Relaxed crystal structures

TaFe3 (Cmcm), relaxed in r2SCAN:
{"group": "Cmcm", "cell": {"a": 5.808, "b": 8.416, "c": 4.234}, "sites": [["Ta", "4c", 0, 0.1332, 0.25], ["Fe", "4c", 0, 0.6257, 0.25], ["Fe", "8g", 0.2434, 0.3819, 0.25]]}

Mn3Bi (P63/mmc), relaxed in r2SCAN:
{"group": "P6_3/mmc", "cell": {"a": 6.055, "c": 4.649}, "sites": [["Mn", "6h", 0.8483, 0.6966, 0.25], ["Bi", "2c", "1/3", "2/3", 0.25]]}

Fe3Te (P63/mmc), relaxed in r2SCAN:
{"group": "P6_3/mmc", "cell": {"a": 5.857, "c": 4.242}, "sites": [["Fe", "6h", 0.8617, 0.7234, 0.25], ["Te", "2c", "1/3", "2/3", 0.25]]}

Fe3Bi (P63/mmc), relaxed in r2SCAN:
{"group": "P6_3/mmc", "cell": {"a": 5.829, "c": 4.321}, "sites": [["Fe", "6h", 0.8616, 0.7232, 0.25], ["Bi", "2c", "1/3", "2/3", 0.25]]}
